Relaxed surfaces of Ir3Sn4O14 (Cmmm)

Miller indices refer to the conventional cell with roughly a = 46.0 Å, b = 6.5 Å, c = 3.2 Å. A slab's termination, or an adsorbate's site, needn't be the most stable one. Unless it was free, the lattice is the bulk crystal's, which may come from another functional.

A (100) slab (6 Ir, 28 O and 8 Sn atoms), relaxed in RPBE:
42
Lattice="3.2275 0 0 0 6.7031 0 0 0 37.0333" pbc="T T F"
O 0 0 7.064
Sn 1.614 0 8.262
O 1.614 2.108 8.324
O 1.614 4.595 8.324
Sn 0 3.352 8.643
O 0 0 9.769
O 0 3.352 10.67
Sn 0 0 11.846
O 1.614 1.307 11.95
Sn 1.614 3.352 12.037
O 1.614 5.397 11.95
O 0 3.352 13.327
O 0 0 14.059
Ir 1.614 0 15.301
O 1.614 2.063 15.314
Ir 0 3.352 15.346
O 1.614 4.64 15.314
O 0 0 16.535
O 0 3.352 17.31
Ir 0 0 18.517
O 1.614 1.281 18.517
Ir 1.614 3.352 18.517
O 1.614 5.422 18.517
O 0 3.352 19.723
O 0 0 20.498
Ir 1.614 0 21.732
O 1.614 2.063 21.719
Ir 0 3.352 21.687
O 1.614 4.64 21.719
O 0 0 22.974
O 0 3.352 23.707
Sn 1.614 3.352 24.996
O 1.614 1.307 25.083
O 1.614 5.397 25.083
Sn 0 0 25.187
O 0 3.352 26.364
O 0 0 27.265
Sn 0 3.352 28.391
O 1.614 2.108 28.709
O 1.614 4.595 28.709
Sn 1.614 0 28.772
O 0 0 29.97

A (100) slab with O added as an adsorbate (12 Ir, 57 O and 16 Sn atoms), relaxed in RPBE with the first 72 atoms held:
85
Lattice="6.455 0 0 0 6.7031 0 0 0 37.0333" pbc="T T F"
O 0 0 5.814
O 3.228 0 5.814
Sn 1.614 0 7.012
Sn 4.841 0 7.012
O 1.614 2.108 7.074
O 4.841 2.108 7.074
O 1.614 4.595 7.074
O 4.841 4.595 7.074
Sn 0 3.352 7.393
Sn 3.228 3.352 7.393
O 0 0 8.519
O 3.228 0 8.519
O 0 3.352 9.42
O 3.228 3.352 9.42
Sn 0 0 10.596
Sn 3.228 0 10.596
O 1.614 1.307 10.7
O 4.841 1.307 10.7
O 1.614 5.397 10.7
O 4.841 5.397 10.7
Sn 1.614 3.352 10.787
Sn 4.841 3.352 10.787
O 0 3.352 12.077
O 3.228 3.352 12.077
O 0 0 12.809
O 3.228 0 12.809
Ir 1.614 0 14.051
Ir 4.841 0 14.051
O 1.614 2.063 14.064
O 4.841 2.063 14.064
Ir 0 3.352 14.096
Ir 3.228 3.352 14.096
O 1.614 4.64 14.064
O 4.841 4.64 14.064
O 0 0 15.285
O 3.228 0 15.285
O 0 3.352 16.06
O 3.228 3.352 16.06
Ir 0 0 17.267
Ir 3.228 0 17.267
O 1.614 1.281 17.267
O 4.841 1.281 17.267
Ir 1.614 3.352 17.267
Ir 4.841 3.352 17.267
O 1.614 5.422 17.267
O 4.841 5.422 17.267
O 0 3.352 18.473
O 3.228 3.352 18.473
O 0 0 19.248
O 3.228 0 19.248
Ir 0 3.352 20.437
Ir 3.228 3.352 20.437
Ir 1.614 0 20.482
Ir 4.841 0 20.482
O 1.614 2.063 20.469
O 4.841 2.063 20.469
O 1.614 4.64 20.469
O 4.841 4.64 20.469
O 0 0 21.724
O 3.228 0 21.724
O 0 3.352 22.457
O 3.228 3.352 22.457
Sn 1.614 3.352 23.746
Sn 4.841 3.352 23.746
O 1.614 1.307 23.833
O 4.841 1.307 23.833
O 1.614 5.397 23.833
O 4.841 5.397 23.833
Sn 0 0 23.937
Sn 3.228 0 23.937
O 0 3.352 25.114
O 3.228 3.352 25.114
O 3.228 6.4 25.988
O 0 6.573 26.087
O 1.742 1.996 26.991
O 4.713 1.996 26.991
Sn 3.228 3.396 27.121
Sn 0 3.101 27.282
Sn 1.671 6.664 27.435
Sn 4.784 6.664 27.435
O 1.555 4.525 27.652
O 4.9 4.525 27.652
O 3.228 0.023 28.703
O 0 0.506 28.751
O 0 1.942 29.108

A (100) slab (12 Ir, 56 O and 16 Sn atoms), relaxed in RPBE with the first 72 atoms held:
84
Lattice="6.455 0 0 0 6.7031 0 0 0 37.0333" pbc="T T F"
O 0 0 5.814
O 3.228 0 5.814
Sn 1.614 0 7.012
Sn 4.841 0 7.012
O 1.614 2.108 7.074
O 4.841 2.108 7.074
O 1.614 4.595 7.074
O 4.841 4.595 7.074
Sn 0 3.352 7.393
Sn 3.228 3.352 7.393
O 0 0 8.519
O 3.228 0 8.519
O 0 3.352 9.42
O 3.228 3.352 9.42
Sn 0 0 10.596
Sn 3.228 0 10.596
O 1.614 1.307 10.7
O 4.841 1.307 10.7
O 1.614 5.397 10.7
O 4.841 5.397 10.7
Sn 1.614 3.352 10.787
Sn 4.841 3.352 10.787
O 0 3.352 12.077
O 3.228 3.352 12.077
O 0 0 12.809
O 3.228 0 12.809
Ir 1.614 0 14.051
Ir 4.841 0 14.051
O 1.614 2.063 14.064
O 4.841 2.063 14.064
Ir 0 3.352 14.096
Ir 3.228 3.352 14.096
O 1.614 4.64 14.064
O 4.841 4.64 14.064
O 0 0 15.285
O 3.228 0 15.285
O 0 3.352 16.06
O 3.228 3.352 16.06
Ir 0 0 17.267
Ir 3.228 0 17.267
O 1.614 1.281 17.267
O 4.841 1.281 17.267
Ir 1.614 3.352 17.267
Ir 4.841 3.352 17.267
O 1.614 5.422 17.267
O 4.841 5.422 17.267
O 0 3.352 18.473
O 3.228 3.352 18.473
O 0 0 19.248
O 3.228 0 19.248
Ir 0 3.352 20.437
Ir 3.228 3.352 20.437
Ir 1.614 0 20.482
Ir 4.841 0 20.482
O 1.614 2.063 20.469
O 4.841 2.063 20.469
O 1.614 4.64 20.469
O 4.841 4.64 20.469
O 0 0 21.724
O 3.228 0 21.724
O 0 3.352 22.457
O 3.228 3.352 22.457
Sn 1.614 3.352 23.746
Sn 4.841 3.352 23.746
O 1.614 1.307 23.833
O 4.841 1.307 23.833
O 1.614 5.397 23.833
O 4.841 5.397 23.833
Sn 0 0 23.937
Sn 3.228 0 23.937
O 0 3.352 25.114
O 3.228 3.352 25.114
O 3.228 0.008 26.015
O 0 6.702 26.015
Sn 0 3.376 27.143
Sn 3.228 3.36 27.141
O 1.61 2.121 27.441
O 4.845 2.121 27.441
Sn 1.614 0.018 27.523
Sn 4.841 0.018 27.523
O 1.618 4.609 27.48
O 4.837 4.609 27.48
O 0 0.027 28.72
O 3.228 0.036 28.721

A (100) slab with Cl added as an adsorbate (1 Cl, 12 Ir, 56 O and 16 Sn atoms), relaxed in RPBE with the first 72 atoms held:
85
Lattice="6.455 0 0 0 6.7031 0 0 0 37.0333" pbc="T T F"
O 0 0 5.814
O 3.228 0 5.814
Sn 1.614 0 7.012
Sn 4.841 0 7.012
O 1.614 2.108 7.074
O 4.841 2.108 7.074
O 1.614 4.595 7.074
O 4.841 4.595 7.074
Sn 0 3.352 7.393
Sn 3.228 3.352 7.393
O 0 0 8.519
O 3.228 0 8.519
O 0 3.352 9.42
O 3.228 3.352 9.42
Sn 0 0 10.596
Sn 3.228 0 10.596
O 1.614 1.307 10.7
O 4.841 1.307 10.7
O 1.614 5.397 10.7
O 4.841 5.397 10.7
Sn 1.614 3.352 10.787
Sn 4.841 3.352 10.787
O 0 3.352 12.077
O 3.228 3.352 12.077
O 0 0 12.809
O 3.228 0 12.809
Ir 1.614 0 14.051
Ir 4.841 0 14.051
O 1.614 2.063 14.064
O 4.841 2.063 14.064
Ir 0 3.352 14.096
Ir 3.228 3.352 14.096
O 1.614 4.64 14.064
O 4.841 4.64 14.064
O 0 0 15.285
O 3.228 0 15.285
O 0 3.352 16.06
O 3.228 3.352 16.06
Ir 0 0 17.267
Ir 3.228 0 17.267
O 1.614 1.281 17.267
O 4.841 1.281 17.267
Ir 1.614 3.352 17.267
Ir 4.841 3.352 17.267
O 1.614 5.422 17.267
O 4.841 5.422 17.267
O 0 3.352 18.473
O 3.228 3.352 18.473
O 0 0 19.248
O 3.228 0 19.248
Ir 0 3.352 20.437
Ir 3.228 3.352 20.437
Ir 1.614 0 20.482
Ir 4.841 0 20.482
O 1.614 2.063 20.469
O 4.841 2.063 20.469
O 1.614 4.64 20.469
O 4.841 4.64 20.469
O 0 0 21.724
O 3.228 0 21.724
O 0 3.352 22.457
O 3.228 3.352 22.457
Sn 1.614 3.352 23.746
Sn 4.841 3.352 23.746
O 1.614 1.307 23.833
O 4.841 1.307 23.833
O 1.614 5.397 23.833
O 4.841 5.397 23.833
Sn 0 0 23.937
Sn 3.228 0 23.937
O 0 3.352 25.114
O 3.228 3.352 25.114
O 0 0 25.985
O 3.228 -0.001 25.976
Sn 3.228 3.353 27.121
O 1.648 2.08 27.318
O 4.807 2.08 27.318
O 1.647 4.624 27.318
O 4.808 4.624 27.318
Sn 0 3.351 27.415
Sn 1.622 0 27.459
Sn 4.833 0 27.459
O 0 0.003 28.677
O 3.228 6.702 28.688
Cl 0 3.356 29.837

A (100) slab with Cl added as an adsorbate (1 Cl, 12 Ir, 56 O and 16 Sn atoms), relaxed in RPBE with the first 72 atoms held:
85
Lattice="6.455 0 0 0 6.7031 0 0 0 37.0333" pbc="T T F"
O 0 0 5.814
O 3.228 0 5.814
Sn 1.614 0 7.012
Sn 4.841 0 7.012
O 1.614 2.108 7.074
O 4.841 2.108 7.074
O 1.614 4.595 7.074
O 4.841 4.595 7.074
Sn 0 3.352 7.393
Sn 3.228 3.352 7.393
O 0 0 8.519
O 3.228 0 8.519
O 0 3.352 9.42
O 3.228 3.352 9.42
Sn 0 0 10.596
Sn 3.228 0 10.596
O 1.614 1.307 10.7
O 4.841 1.307 10.7
O 1.614 5.397 10.7
O 4.841 5.397 10.7
Sn 1.614 3.352 10.787
Sn 4.841 3.352 10.787
O 0 3.352 12.077
O 3.228 3.352 12.077
O 0 0 12.809
O 3.228 0 12.809
Ir 1.614 0 14.051
Ir 4.841 0 14.051
O 1.614 2.063 14.064
O 4.841 2.063 14.064
Ir 0 3.352 14.096
Ir 3.228 3.352 14.096
O 1.614 4.64 14.064
O 4.841 4.64 14.064
O 0 0 15.285
O 3.228 0 15.285
O 0 3.352 16.06
O 3.228 3.352 16.06
Ir 0 0 17.267
Ir 3.228 0 17.267
O 1.614 1.281 17.267
O 4.841 1.281 17.267
Ir 1.614 3.352 17.267
Ir 4.841 3.352 17.267
O 1.614 5.422 17.267
O 4.841 5.422 17.267
O 0 3.352 18.473
O 3.228 3.352 18.473
O 0 0 19.248
O 3.228 0 19.248
Ir 0 3.352 20.437
Ir 3.228 3.352 20.437
Ir 1.614 0 20.482
Ir 4.841 0 20.482
O 1.614 2.063 20.469
O 4.841 2.063 20.469
O 1.614 4.64 20.469
O 4.841 4.64 20.469
O 0 0 21.724
O 3.228 0 21.724
O 0 3.352 22.457
O 3.228 3.352 22.457
Sn 1.614 3.352 23.746
Sn 4.841 3.352 23.746
O 1.614 1.307 23.833
O 4.841 1.307 23.833
O 1.614 5.397 23.833
O 4.841 5.397 23.833
Sn 0 0 23.937
Sn 3.228 0 23.937
O 0 3.352 25.114
O 3.228 3.352 25.114
O 3.273 6.696 25.972
O 6.409 6.696 25.972
O 1.614 2.034 26.966
O 1.614 4.674 27
Sn 0.039 3.351 27.246
Sn 3.189 3.351 27.246
Sn 1.614 0.006 27.409
O 4.841 2.103 27.464
O 4.841 4.598 27.478
Sn 4.841 6.702 27.47
O 0.025 0.006 28.66
O 3.203 0.006 28.66
Cl 1.614 3.312 29.559
